Relaxed crystal structures

CaTiF5 (C2/c), relaxed in PBE:
{"group": "C2/c", "cell": {"a": 9.165, "b": 6.683, "c": 7.761, "beta": 114.88}, "sites": [["Ca", "4e", 0, 0.4598, 0.25], ["Ti", "4a", 0, 0, 0], ["F", "4e", 0, 0.0955, 0.25], ["F", "8f", 0.0103, 0.3004, 0.9688], ["F", "8f", 0.2283, 0.0191, 0.6179]]}

CaCrF5 (C2/c), relaxed in PBE:
{"group": "C2/c", "cell": {"a": 9.042, "b": 6.542, "c": 7.625, "beta": 114.93}, "sites": [["Ca", "4e", 0, 0.4582, 0.25], ["Cr", "4a", 0, 0, 0], ["F", "4e", 0, 0.0721, 0.25], ["F", "8f", 0.0105, 0.2925, 0.9722], ["F", "8f", 0.2299, 0.0193, 0.6177]]}

CaVF5 (C2/c), relaxed in PBE:
{"group": "C2/c", "cell": {"a": 9.119, "b": 6.533, "c": 7.777, "beta": 115.31}, "sites": [["Ca", "4e", 0, 0.4546, 0.25], ["V", "4a", 0, 0, 0], ["F", "4e", 0, 0.0862, 0.25], ["F", "8f", 0.0105, 0.2946, 0.9683], ["F", "8f", 0.2299, 0.0179, 0.618]]}

CaMoF5 (C2/c), relaxed in PBE:
{"group": "C2/c", "cell": {"a": 9.332, "b": 6.808, "c": 7.886, "beta": 114.75}, "sites": [["Ca", "4e", 0, 0.4647, 0.25], ["Mo", "4a", 0, 0, 0], ["F", "4e", 0, 0.1003, 0.25], ["F", "8f", 0.0086, 0.3016, 0.9692], ["F", "8f", 0.2392, 0.0224, 0.6235]]}

CaNiF5 (C2/c), relaxed in PBE:
{"group": "C2/c", "cell": {"a": 8.97, "b": 6.266, "c": 7.869, "beta": 116.09}, "sites": [["Ca", "4e", 0, 0.4509, 0.25], ["Ni", "4a", 0, 0, 0], ["F", "4e", 0, 0.074, 0.25], ["F", "8f", 0.0081, 0.2935, 0.9733], ["F", "8f", 0.2238, 0.0127, 0.6139]]}

CaRuF5 (C2/c), relaxed in PBE:
{"group": "C2/c", "cell": {"a": 9.218, "b": 6.682, "c": 7.748, "beta": 114.78}, "sites": [["Ca", "4e", 0, 0.4605, 0.25], ["Ru", "4a", 0, 0, 0], ["F", "4e", 0, 0.0967, 0.25], ["F", "8f", 0.0098, 0.2993, 0.9704], ["F", "8f", 0.2349, 0.0195, 0.621]]}

CaMnF5 (C2/c), relaxed in PBE:
{"group": "C2/c", "cell": {"a": 9.211, "b": 6.551, "c": 8.321, "beta": 117.86}, "sites": [["Mn", "4e", 0, 0.4723, 0.25], ["Ca", "4a", 0, 0, 0], ["F", "4e", 0, 0.1714, 0.25], ["F", "8f", 0.0177, 0.3179, 0.9236], ["F", "8f", 0.2774, 0.038, 0.6534]]}
